Relaxed structures from a DFT study of an interstitial O2 molecule in amorphous InGaZnO4

They can include metastable forms and reference structures, such as a clean host or a free molecule. Learned potentials proposed many of the starting structures, and made any amorphous part.

A periodic cell (Ga24In24O98Zn24, net moment 2 μB), relaxed in r2SCAN:
170
Lattice="12.747 0 0 0 12.747 0 0 0 12.747" pbc="T T T"
O 2.633 4.329 0.024
In 8.754 1.8 0.149
O 6.848 2.922 0.121
In 7.077 10.146 0.176
O 9.951 3.496 0.253
O 6.805 5.724 0.314
O 10.438 6.904 0.307
O 3.829 6.978 0.26
O 8.248 12.222 0.286
Zn 5.129 2.041 0.531
O 6.008 8.35 0.574
Ga 10.013 11.477 0.573
O 11.284 0.088 0.695
O 9.085 9.596 0.703
In 3.373 11.614 0.668
In 0.196 3.192 0.813
O 1.012 6.709 1.141
O 1.545 12.604 1.132
Zn 3.902 8.703 1.299
O 12.572 10.284 1.441
O 4.003 0.803 1.535
Zn 7.003 7.123 1.675
Zn 3.397 4.038 1.768
Zn 6.748 4.261 1.787
Zn 10.144 3.989 2.072
Ga 10.376 6.933 2.126
O 8.28 1.669 2.187
O 1.801 2.953 2.226
O 5.098 3.276 2.177
Zn 12.451 12.194 2.17
Ga 2.204 1.12 2.369
O 11.611 2.707 2.372
O 7.05 10.327 2.387
O 3.889 10.439 2.426
O 9.681 11.445 2.538
In 7.811 12.443 2.493
O 11.3 5.475 2.662
O 8.577 7.26 2.721
O 8.357 4.409 2.9
In 8.991 9.395 2.879
O 3.443 7.812 2.992
O 10.954 8.451 2.973
In 1.522 6.859 3.126
Ga 12.409 9.54 3.104
Zn 5.091 1.557 3.228
O 6.188 6.089 3.195
Ga 5.485 10.608 3.331
O 0.6 0.823 3.443
O 3.028 5.191 3.393
O 5.933 12.405 3.615
Ga 4.465 6.443 3.685
O 3.234 1.518 3.985
O 1.123 8.811 3.979
O 12.014 11.114 3.969
Ga 11.949 2.131 4.082
In 8.413 2.564 4.108
Ga 8.011 5.901 4.168
Zn 2.985 9.627 4.179
In 2.302 3.453 4.508
O 8.391 0.291 4.622
O 6.423 2.026 4.713
In 11.431 5.239 4.724
In 10.096 11.736 4.656
O 10.261 3.316 4.821
O 5.086 9.549 4.757
O 0.543 6.272 4.887
O 9.003 9.837 4.893
Zn 0.431 12.336 4.928
O 0.278 3.423 5.024
O 9.676 6.353 5.012
O 2.385 11.507 5.034
O 11.281 0.776 5.149
Ga 6.646 0.173 5.379
Ga 3.225 0.357 5.426
O 4.436 6.919 5.446
O 7.511 4.559 5.459
Zn 5.792 3.684 5.582
O 3.935 3.625 5.806
O 7.349 7.232 5.831
Ga 5.738 8.214 5.868
O 4.874 0.026 6.092
In 9.493 8.16 6.103
O 11.553 8.91 6.141
In 0.586 7.903 6.169
O 2.23 1.337 6.625
Zn 3.72 5.562 6.589
O 2.26 9.074 6.642
Zn 9.703 3.835 6.694
Zn 1.856 10.901 6.849
O 10.163 11.653 6.779
O 11.473 4.91 6.883
O 0.184 12.02 6.852
Ga 0.235 3.81 7.027
O 7.069 11.939 7.018
O 1.947 4.524 7.062
Ga 7.275 5.695 7.07
Zn 11.738 10.489 7.156
In 10.961 0.805 7.306
O 6.691 2.778 7.43
O 5.551 5.07 7.356
O 7.116 1.645 7.527
O 12.589 2.115 7.627
O 5.537 8.814 7.582
O 9.5 2.163 7.681
Ga 8.612 11.233 7.695
In 3.199 2.85 7.836
O 8.461 9.395 7.827
Ga 1.094 0.607 8.014
O 8.619 4.762 8.023
O 10.172 7.188 8
In 5.215 12.304 8.078
O 3.406 6.811 8.233
O 0.343 7.169 8.297
In 3.603 8.901 8.272
Ga 11.607 5.962 8.526
O 2.236 11.899 8.476
O 4.58 1.516 8.584
O 7.034 6.781 8.809
O 0.146 4.474 9.001
Zn 10.024 8.922 8.955
In 1.823 5.702 9.1
O 11.675 9.938 9.063
In 5.091 5.934 9.205
O 4.615 10.668 9.238
O 11.968 0.29 9.272
In 6.858 8.857 9.314
O 9.371 11.688 9.319
O 1.799 1.821 9.354
O 3.458 4.32 9.389
In 8.804 2.835 9.539
In 8.921 6.27 9.59
Zn 0.283 8.553 9.755
O 2.15 9.344 9.783
In 12.597 2.49 9.93
O 6.725 3.191 10.022
O 6.157 0.079 10.104
Ga 5.545 1.833 10.113
Ga 11.226 11.513 10.057
Ga 2.072 11.185 10.167
O 10.735 3.135 10.279
O 10.915 5.993 10.291
O 8.87 8.257 10.43
O 5.063 7.858 10.538
Zn 8.101 12.218 10.693
O 6.95 10.395 10.778
O 8.704 1.275 10.939
Ga 5.2 11.39 10.873
O 8.64 4.713 10.966
O 1.961 6.717 10.958
Zn 2.547 1.293 11.084
O 0.489 11.321 11.14
Zn 3.73 4.007 11.25
O 5.332 5.213 11.153
Zn 3.172 8.345 11.239
O 3.262 12.172 11.216
O 4.298 2.141 11.486
Ga 10.581 4.491 11.534
Ga 6.957 4.312 11.628
O 12.362 8.387 11.584
O 10.521 10.809 11.624
O 0.729 1.891 11.89
In 10.249 8.684 11.948
Ga 5.486 6.868 12.175
O 12.353 4.674 12.263
Zn 0.14 0.065 12.353
Zn 12.312 6.607 12.469
Zn 0.671 9.77 12.572
Ga 2.244 6.11 12.671
O 2.674 9.623 12.682
O 5.318 11.28 12.693

A periodic cell (Ga24In24O98Zn24, net moment 2 μB), relaxed in HSE06:
170
Lattice="12.747 0 0 0 12.747 0 0 0 12.747" pbc="T T T"
O 2.673 4.339 0.023
O 6.84 2.931 0.115
In 8.727 1.818 0.158
O 3.829 6.993 0.224
In 7.07 10.146 0.173
O 9.914 3.508 0.254
O 6.794 5.723 0.302
O 10.441 6.934 0.326
O 8.235 12.219 0.297
Zn 5.114 2.045 0.525
O 6.016 8.349 0.564
Ga 9.997 11.485 0.565
O 11.293 0.061 0.704
O 9.077 9.608 0.695
In 3.38 11.61 0.663
In 0.2 3.178 0.809
O 1.565 12.608 1.127
O 1.03 6.684 1.159
Zn 3.905 8.701 1.29
O 4.01 0.792 1.543
O 12.627 10.272 1.471
Zn 6.998 7.114 1.67
Zn 3.388 4.04 1.786
Zn 6.743 4.259 1.774
Zn 10.15 3.998 2.066
Ga 10.363 6.948 2.14
O 8.269 1.66 2.185
O 1.798 2.943 2.21
O 5.093 3.269 2.171
Zn 12.468 12.174 2.167
Ga 2.211 1.118 2.366
O 11.621 2.717 2.367
O 7.053 10.328 2.383
O 3.904 10.44 2.423
O 9.675 11.444 2.539
In 7.819 12.437 2.494
O 11.273 5.489 2.683
O 8.569 7.275 2.722
O 8.346 4.405 2.901
In 8.99 9.405 2.875
O 3.437 7.798 2.978
O 10.947 8.469 2.966
In 1.522 6.86 3.14
Ga 12.409 9.538 3.123
Zn 5.089 1.553 3.229
O 6.178 6.098 3.196
Ga 5.496 10.604 3.334
O 0.605 0.818 3.436
O 3.022 5.189 3.414
O 5.948 12.399 3.614
Ga 4.46 6.449 3.694
O 3.229 1.524 3.991
O 1.128 8.807 3.984
O 12.005 11.112 3.978
Ga 11.968 2.13 4.069
In 8.416 2.562 4.092
Zn 2.981 9.645 4.144
Ga 8.005 5.902 4.161
In 2.309 3.452 4.525
O 8.395 0.291 4.611
O 6.438 2.026 4.712
In 11.411 5.245 4.732
In 10.095 11.742 4.653
O 10.243 3.324 4.823
O 5.09 9.543 4.751
O 0.514 6.293 4.884
O 9.022 9.836 4.885
Zn 0.428 12.335 4.923
O 0.292 3.416 5.019
O 9.665 6.367 5.007
O 2.391 11.516 5.038
O 11.278 0.788 5.138
Ga 6.652 0.172 5.368
Ga 3.231 0.363 5.431
O 7.488 4.583 5.45
Zn 5.786 3.695 5.55
O 4.435 6.92 5.45
O 3.936 3.622 5.815
O 7.344 7.249 5.843
Ga 5.731 8.218 5.878
O 4.88 0.025 6.088
In 9.495 8.164 6.095
In 0.575 7.9 6.184
O 11.553 8.906 6.158
O 2.242 1.329 6.639
Zn 3.729 5.561 6.606
Zn 9.705 3.834 6.71
O 2.224 9.07 6.69
Zn 1.857 10.908 6.844
O 10.156 11.676 6.772
O 0.181 12.022 6.842
O 11.483 4.905 6.879
Ga 0.239 3.806 7.025
O 7.074 11.96 7.018
O 1.95 4.509 7.061
Ga 7.274 5.708 7.062
Zn 11.722 10.501 7.157
In 10.963 0.819 7.292
O 6.721 2.783 7.433
O 5.556 5.086 7.369
O 7.106 1.662 7.534
O 12.593 2.11 7.622
O 5.523 8.809 7.594
O 9.522 2.172 7.715
Ga 8.611 11.239 7.688
In 3.193 2.844 7.847
O 8.461 9.405 7.824
Ga 1.087 0.599 8.014
O 8.616 4.785 8.006
O 10.176 7.183 7.991
In 5.224 12.309 8.069
O 3.399 6.81 8.25
O 0.342 7.157 8.304
In 3.594 8.896 8.28
Ga 11.609 5.956 8.522
O 2.206 11.891 8.486
O 4.593 1.519 8.576
O 7.042 6.791 8.82
Zn 10.024 8.909 8.945
O 0.152 4.465 8.996
In 1.821 5.694 9.105
O 11.665 9.94 9.062
In 5.096 5.958 9.199
O 4.597 10.691 9.217
O 11.96 0.285 9.259
In 6.871 8.85 9.305
O 9.359 11.692 9.314
O 1.793 1.816 9.351
O 3.452 4.322 9.38
In 8.831 2.812 9.571
In 8.926 6.262 9.578
Zn 0.282 8.555 9.761
O 2.158 9.339 9.794
In 12.602 2.481 9.916
O 6.753 3.156 10.034
Ga 11.205 11.513 10.043
O 6.155 0.07 10.1
Ga 5.55 1.823 10.111
Ga 2.072 11.179 10.173
O 10.754 3.109 10.311
O 10.908 5.962 10.277
O 8.894 8.243 10.429
O 5.066 7.856 10.531
Zn 8.095 12.218 10.691
O 6.938 10.375 10.771
O 8.644 4.704 10.948
Ga 5.198 11.379 10.858
O 8.716 1.265 10.967
O 1.945 6.697 10.963
Zn 2.548 1.288 11.078
O 5.356 5.217 11.125
O 0.495 11.318 11.145
Zn 3.755 4.016 11.238
Zn 3.166 8.329 11.245
O 3.26 12.169 11.216
O 4.301 2.142 11.474
Ga 10.586 4.481 11.538
Ga 6.966 4.309 11.613
O 12.351 8.389 11.591
O 10.516 10.814 11.619
O 0.722 1.893 11.886
In 10.245 8.693 11.952
Ga 5.492 6.872 12.16
O 12.335 4.674 12.303
Zn 0.143 0.062 12.354
Zn 12.308 6.614 12.507
Zn 0.672 9.774 12.572
Ga 2.25 6.103 12.672
O 2.681 9.629 12.685
O 5.312 11.265 12.675

A periodic cell (Ga24In24O98Zn24, charge -1, net moment 1 μB), relaxed in r2SCAN:
170
Lattice="12.747 0 0 0 12.747 0 0 0 12.747" pbc="T T T"
O 2.576 4.37 0.01
In 8.72 1.824 0.107
O 6.837 2.954 0.14
O 9.976 3.473 0.232
O 3.785 7.031 0.241
In 7.051 10.182 0.184
O 6.775 5.767 0.336
O 10.41 6.945 0.318
O 8.216 12.249 0.275
Zn 5.091 2.085 0.51
O 5.982 8.379 0.603
Ga 9.974 11.511 0.57
O 11.274 0.088 0.69
O 9.063 9.629 0.703
In 3.352 11.631 0.687
In 0.161 3.2 0.782
O 0.984 6.73 1.137
O 1.53 12.63 1.121
Zn 3.904 8.729 1.325
O 3.985 0.825 1.542
O 12.59 10.293 1.459
Zn 6.982 7.151 1.704
Zn 3.314 4.072 1.771
Zn 6.7 4.294 1.818
Zn 10.131 3.993 2.049
O 5.027 3.335 2.101
Ga 10.351 6.954 2.138
O 8.34 1.685 2.156
O 1.753 2.967 2.194
Zn 12.438 12.201 2.166
Ga 2.173 1.154 2.366
O 11.599 2.714 2.351
O 7.034 10.358 2.395
O 3.889 10.456 2.454
O 9.653 11.478 2.539
In 7.782 12.492 2.515
O 11.283 5.49 2.64
O 8.559 7.294 2.737
O 8.346 4.446 2.883
In 8.975 9.427 2.879
O 3.45 7.792 3.002
O 10.942 8.475 2.973
In 1.52 6.867 3.121
Ga 12.403 9.55 3.12
Zn 5.047 1.607 3.189
O 6.189 6.089 3.219
O 0.581 0.824 3.43
O 3.012 5.185 3.445
Ga 5.488 10.652 3.376
O 5.932 12.438 3.649
Ga 4.464 6.424 3.717
O 3.2 1.55 3.988
O 1.129 8.823 3.983
O 11.996 11.122 3.977
Ga 11.938 2.153 4.064
In 8.413 2.598 4.073
Ga 8.009 5.896 4.194
Zn 2.987 9.643 4.185
O 6.388 2.13 4.514
O 8.393 0.366 4.621
In 2.333 3.469 4.614
In 11.436 5.245 4.702
In 10.075 11.772 4.652
O 10.285 3.334 4.76
O 5.08 9.527 4.753
O 0.532 6.293 4.875
O 9.006 9.853 4.894
Zn 0.423 12.35 4.922
O 0.28 3.429 5.014
O 9.691 6.38 4.992
O 2.388 11.518 5.038
O 11.285 0.787 5.133
Ga 6.661 0.331 5.442
Ga 3.232 0.373 5.427
O 7.619 4.535 5.52
O 4.469 6.893 5.48
O 7.353 7.214 5.842
Zn 5.937 3.484 5.894
O 4.005 3.576 5.883
Ga 5.749 8.217 5.877
O 4.87 0.078 6.105
In 9.501 8.174 6.096
O 11.562 8.914 6.142
In 0.596 7.913 6.168
O 2.205 1.338 6.615
Zn 9.656 3.866 6.633
Zn 3.814 5.498 6.606
O 2.268 9.08 6.661
O 10.158 11.659 6.774
O 0.175 12.023 6.839
O 6.961 1.849 6.867
O 11.463 4.926 6.863
Zn 1.866 10.914 6.854
O 7.052 11.826 6.937
Ga 0.213 3.814 7.015
O 1.941 4.509 7.008
Ga 7.311 5.688 7.096
Zn 11.734 10.499 7.151
In 10.951 0.819 7.282
O 5.636 4.944 7.412
O 12.585 2.118 7.619
O 9.562 2.219 7.62
O 5.551 8.813 7.589
Ga 8.596 11.229 7.672
In 3.175 2.835 7.85
O 8.472 9.383 7.822
Ga 1.072 0.613 8.009
O 10.165 7.189 7.994
O 7.18 1.471 8.109
O 8.636 4.76 8.073
In 5.331 12.363 8.082
O 3.456 6.791 8.222
O 0.345 7.176 8.288
In 3.623 8.905 8.287
Ga 11.597 5.962 8.512
O 2.184 11.904 8.49
O 4.56 1.528 8.607
O 7.026 6.784 8.813
Zn 10.027 8.922 8.948
O 0.148 4.484 8.978
In 1.83 5.716 9.071
O 11.67 9.943 9.063
In 5.114 5.894 9.227
O 4.617 10.714 9.209
O 11.94 0.294 9.265
O 1.767 1.835 9.348
In 6.858 8.872 9.322
O 9.339 11.682 9.312
In 8.697 2.848 9.424
O 3.441 4.326 9.388
In 8.919 6.286 9.612
Zn 0.286 8.548 9.765
O 2.156 9.351 9.787
In 12.541 2.496 9.908
Ga 11.19 11.521 10.043
Ga 5.557 1.89 10.099
O 6.661 3.314 10.057
O 6.116 0.115 10.184
O 10.666 3.154 10.207
Ga 2.046 11.192 10.173
O 10.92 6.008 10.282
O 8.864 8.277 10.429
O 5.065 7.889 10.542
Zn 8.062 12.254 10.668
O 6.925 10.413 10.781
O 8.637 1.324 10.891
O 1.941 6.747 10.927
Ga 5.154 11.408 10.872
O 8.623 4.776 11.017
Zn 2.533 1.306 11.06
O 0.468 11.316 11.147
O 5.278 5.253 11.201
O 3.231 12.181 11.223
Zn 3.696 4.026 11.26
Zn 3.172 8.372 11.254
O 4.272 2.167 11.474
Ga 10.546 4.475 11.496
O 12.345 8.397 11.589
O 10.5 10.832 11.623
Ga 6.939 4.359 11.662
O 0.69 1.898 11.861
In 10.233 8.716 11.954
O 12.321 4.683 12.23
Ga 5.46 6.907 12.191
Zn 0.126 0.072 12.342
Zn 12.263 6.605 12.463
Ga 2.204 6.149 12.646
Zn 0.658 9.776 12.579
O 2.657 9.643 12.703
O 5.276 11.271 12.694

A periodic cell (Ga24In24O98Zn24, charge -1, net moment 1 μB), relaxed in HSE06:
170
Lattice="12.747 0 0 0 12.747 0 0 0 12.747" pbc="T T T"
O 2.681 4.405 0
In 8.698 1.84 0.111
O 6.831 2.966 0.144
O 9.996 3.451 0.226
O 3.788 7.079 0.184
In 7.048 10.184 0.181
O 6.751 5.762 0.34
O 10.421 6.973 0.337
O 8.208 12.245 0.277
Zn 5.064 2.098 0.514
O 6.003 8.378 0.592
Ga 9.963 11.519 0.562
O 11.287 0.062 0.694
O 9.061 9.642 0.697
In 3.361 11.634 0.688
In 0.064 3.141 0.755
O 1.544 12.622 1.113
O 1.012 6.704 1.157
Zn 3.903 8.729 1.323
O 12.625 10.275 1.48
O 3.982 0.817 1.567
Zn 6.975 7.139 1.709
Zn 3.255 4.04 1.809
Zn 6.671 4.297 1.822
Zn 10.107 3.998 2.047
O 8.32 1.668 2.145
O 1.691 2.931 2.066
O 5.002 3.332 2.099
Ga 10.34 6.963 2.152
Zn 12.455 12.178 2.159
Ga 2.159 1.169 2.354
O 11.552 2.693 2.356
O 7.036 10.358 2.393
O 3.903 10.446 2.454
O 9.645 11.477 2.539
In 7.782 12.481 2.514
O 11.249 5.49 2.652
O 8.553 7.305 2.74
O 8.323 4.434 2.893
In 8.977 9.433 2.871
O 3.45 7.743 2.979
O 10.937 8.484 2.972
In 1.524 6.851 3.138
Ga 12.406 9.542 3.131
Zn 5.03 1.636 3.211
O 6.182 6.083 3.233
O 0.577 0.816 3.419
Ga 5.497 10.648 3.381
O 2.993 5.147 3.502
Ga 4.455 6.396 3.731
O 5.941 12.431 3.651
O 3.167 1.615 3.999
O 1.142 8.815 3.979
O 11.989 11.111 3.983
Ga 11.946 2.143 4.051
In 8.421 2.573 4.051
Ga 8.006 5.889 4.201
Zn 2.984 9.658 4.16
O 6.407 2.128 4.519
O 8.394 0.355 4.61
In 10.075 11.77 4.645
In 11.42 5.232 4.702
O 5.079 9.518 4.749
O 10.256 3.332 4.763
In 2.341 3.502 4.771
O 0.498 6.313 4.871
O 9.025 9.848 4.883
Zn 0.419 12.346 4.912
O 0.261 3.423 4.997
O 9.687 6.386 4.985
O 2.399 11.544 5.03
O 11.278 0.787 5.124
Ga 6.66 0.328 5.43
Ga 3.233 0.403 5.415
O 7.626 4.557 5.55
O 4.468 6.886 5.483
Zn 5.983 3.483 5.923
O 7.354 7.229 5.852
Ga 5.744 8.213 5.881
O 4.065 3.564 5.958
O 4.867 0.095 6.099
In 9.511 8.175 6.082
In 0.589 7.913 6.174
O 11.566 8.914 6.156
O 2.215 1.349 6.621
Zn 9.629 3.868 6.635
Zn 3.86 5.496 6.646
O 2.24 9.085 6.686
Zn 1.876 10.931 6.837
O 10.147 11.676 6.766
O 0.178 12.023 6.828
O 6.977 1.833 6.881
O 1.937 4.441 6.918
O 11.456 4.92 6.857
O 7.041 11.834 6.934
Ga 0.196 3.805 7.016
Ga 7.332 5.717 7.117
Zn 11.721 10.513 7.15
In 10.946 0.828 7.262
O 5.662 4.993 7.455
O 12.581 2.106 7.612
O 9.578 2.227 7.639
O 5.532 8.789 7.599
Ga 8.589 11.236 7.663
O 8.466 9.396 7.817
In 3.181 2.824 7.88
Ga 1.068 0.607 7.998
O 10.16 7.189 7.977
O 7.192 1.466 8.099
O 8.639 4.771 8.095
In 5.325 12.371 8.072
O 3.431 6.794 8.23
O 0.343 7.168 8.287
In 3.611 8.909 8.283
Ga 11.594 5.963 8.491
O 2.169 11.901 8.489
O 4.573 1.525 8.62
O 7.057 6.815 8.83
O 0.174 4.476 8.946
Zn 10.022 8.914 8.934
In 1.821 5.728 9.1
O 11.658 9.947 9.058
O 11.925 0.286 9.247
In 5.122 5.967 9.225
O 4.61 10.733 9.188
O 1.761 1.829 9.339
In 6.872 8.881 9.31
O 9.322 11.685 9.304
In 8.722 2.84 9.437
O 3.425 4.346 9.367
In 8.934 6.289 9.624
Zn 0.282 8.559 9.77
O 2.167 9.351 9.788
In 12.537 2.476 9.885
Ga 11.162 11.521 10.024
Ga 5.577 1.876 10.108
O 6.701 3.279 10.08
O 6.126 0.104 10.181
O 10.682 3.153 10.208
Ga 2.054 11.192 10.171
O 10.928 5.986 10.253
O 8.898 8.276 10.435
O 5.072 7.894 10.525
Zn 8.062 12.261 10.672
O 6.914 10.393 10.778
O 8.661 1.326 10.909
O 1.916 6.743 10.941
Ga 5.156 11.402 10.86
O 8.639 4.795 11.039
Zn 2.533 1.308 11.053
O 0.481 11.305 11.14
Zn 3.749 4.042 11.232
O 5.325 5.273 11.158
O 3.236 12.183 11.217
Zn 3.166 8.37 11.262
O 4.28 2.17 11.463
Ga 10.557 4.473 11.489
O 12.34 8.4 11.596
O 10.499 10.84 11.616
Ga 6.954 4.361 11.661
O 0.654 1.886 11.831
In 10.241 8.728 11.963
O 12.311 4.684 12.25
Ga 5.473 6.919 12.177
Zn 0.132 0.052 12.337
Zn 12.272 6.611 12.505
Zn 0.665 9.783 12.579
Ga 2.225 6.144 12.652
O 2.665 9.662 12.706
O 5.272 11.262 12.679

A periodic cell (Ga24In24O98Zn24, charge -2), relaxed in r2SCAN:
170
Lattice="12.747 0 0 0 12.747 0 0 0 12.747" pbc="T T T"
In 8.749 1.812 0.12
O 6.898 2.98 0.163
O 10.109 3.402 0.221
O 3.748 7.1 0.163
In 7.045 10.184 0.221
O 10.423 6.989 0.342
O 8.198 12.245 0.306
O 6.69 5.761 0.403
Zn 5.107 2.089 0.476
O 5.972 8.377 0.616
Ga 9.958 11.505 0.589
O 11.263 0.057 0.711
O 9.061 9.634 0.722
In 3.343 11.66 0.686
In 12.649 3.159 0.768
O 1.004 6.718 1.125
O 1.505 12.626 1.11
Zn 3.899 8.753 1.318
O 3.96 0.845 1.527
O 12.573 10.266 1.484
Zn 6.957 7.151 1.732
Zn 3.241 4.008 1.762
Zn 6.658 4.284 1.85
O 1.633 2.97 2.086
O 4.991 3.315 2.077
Zn 10.05 3.985 2.055
O 8.358 1.693 2.17
Ga 10.343 6.957 2.155
Zn 12.441 12.185 2.16
Ga 2.127 1.197 2.326
O 11.474 2.676 2.411
O 7.021 10.361 2.428
O 3.876 10.464 2.464
In 7.769 12.51 2.548
O 11.255 5.467 2.622
O 9.632 11.472 2.564
O 8.547 7.297 2.745
O 8.317 4.447 2.899
In 8.964 9.424 2.894
O 3.461 7.753 2.964
O 10.937 8.46 3.019
In 1.529 6.853 3.104
Ga 12.399 9.536 3.149
Zn 5.032 1.618 3.194
O 6.183 6.075 3.25
O 0.566 0.826 3.424
Ga 5.472 10.685 3.397
O 3 5.145 3.455
Ga 4.45 6.389 3.714
O 5.91 12.471 3.656
O 3.165 1.596 3.979
O 1.152 8.816 3.983
O 11.998 11.112 3.992
Ga 11.923 2.142 4.086
In 8.416 2.595 4.106
Ga 7.996 5.894 4.221
Zn 2.988 9.656 4.19
O 6.386 2.159 4.515
O 8.392 0.377 4.632
In 2.329 3.494 4.699
In 11.438 5.229 4.686
In 10.07 11.77 4.655
O 10.278 3.342 4.783
O 5.06 9.525 4.751
O 0.529 6.295 4.855
O 9.009 9.846 4.907
Zn 0.435 12.346 4.914
O 0.261 3.426 5.013
O 9.697 6.378 4.979
O 2.396 11.54 5.041
O 11.288 0.768 5.139
Ga 3.241 0.401 5.419
Ga 6.68 0.424 5.517
O 4.441 6.894 5.468
O 7.638 4.532 5.554
O 7.351 7.206 5.823
O 4.038 3.563 5.934
Ga 5.743 8.203 5.856
Zn 5.983 3.413 6.032
O 4.859 0.089 6.132
In 9.523 8.169 6.087
O 11.591 8.912 6.128
In 0.626 7.911 6.159
O 2.196 1.345 6.617
Zn 9.64 3.891 6.628
Zn 3.849 5.499 6.623
O 2.28 9.109 6.664
O 10.178 11.632 6.77
O 0.187 12.023 6.836
O 6.856 1.851 6.923
O 1.928 4.49 6.949
O 11.463 4.943 6.853
Zn 1.897 10.949 6.869
O 7.073 11.788 6.882
Ga 0.192 3.813 7.028
Ga 7.331 5.695 7.115
Zn 11.759 10.487 7.151
In 10.951 0.798 7.267
O 5.648 4.973 7.439
O 9.55 2.191 7.515
O 12.559 2.119 7.621
O 5.558 8.752 7.58
Ga 8.605 11.226 7.656
In 3.174 2.843 7.834
O 8.474 9.383 7.816
Ga 1.037 0.627 8.016
O 10.164 7.2 7.964
O 8.65 4.762 8.095
In 5.443 12.412 8.098
O 3.441 6.8 8.216
O 7.023 1.361 8.298
O 0.358 7.176 8.267
In 3.643 8.925 8.285
Ga 11.599 5.977 8.488
O 2.154 11.924 8.532
O 4.377 1.437 8.808
O 7.055 6.8 8.809
Zn 10.035 8.921 8.938
O 0.158 4.482 8.961
In 1.833 5.711 9.077
O 11.682 9.939 9.065
In 5.124 5.955 9.229
O 4.699 10.709 9.161
O 11.919 0.289 9.25
O 1.722 1.864 9.343
In 8.711 2.692 9.32
In 6.875 8.882 9.308
O 9.338 11.673 9.3
O 3.455 4.33 9.362
In 8.933 6.279 9.62
Zn 0.287 8.514 9.773
O 2.161 9.343 9.782
In 12.49 2.511 9.941
Ga 5.807 1.897 9.955
Ga 11.183 11.516 10.045
O 10.598 3.259 10.108
O 6.826 3.388 10.068
O 10.952 6.064 10.249
Ga 1.995 11.164 10.194
O 6.151 0.079 10.27
O 8.879 8.289 10.415
Zn 3.089 1.138 10.453
O 5.065 7.902 10.525
Zn 8.08 12.217 10.69
O 6.94 10.373 10.814
O 8.7 1.282 10.908
O 1.89 6.758 10.913
Ga 5.177 11.352 10.872
Zn 3.785 3.969 11.222
O 8.671 5.003 11.23
O 5.335 5.268 11.171
O 0.436 11.318 11.164
O 3.278 12.098 11.179
Zn 3.152 8.375 11.269
O 4.486 2.17 11.392
Ga 10.535 4.518 11.476
O 12.339 8.426 11.593
O 10.46 10.844 11.617
Ga 6.998 4.398 11.698
O 0.34 1.954 11.876
In 10.221 8.728 11.951
O 12.3 4.742 12.213
Ga 5.449 6.91 12.191
Zn 0.129 0.119 12.32
Zn 12.268 6.641 12.468
Ga 2.203 6.119 12.615
Zn 0.644 9.79 12.6
O 2.699 4.389 12.705
O 2.636 9.679 12.705
O 5.256 11.228 12.706
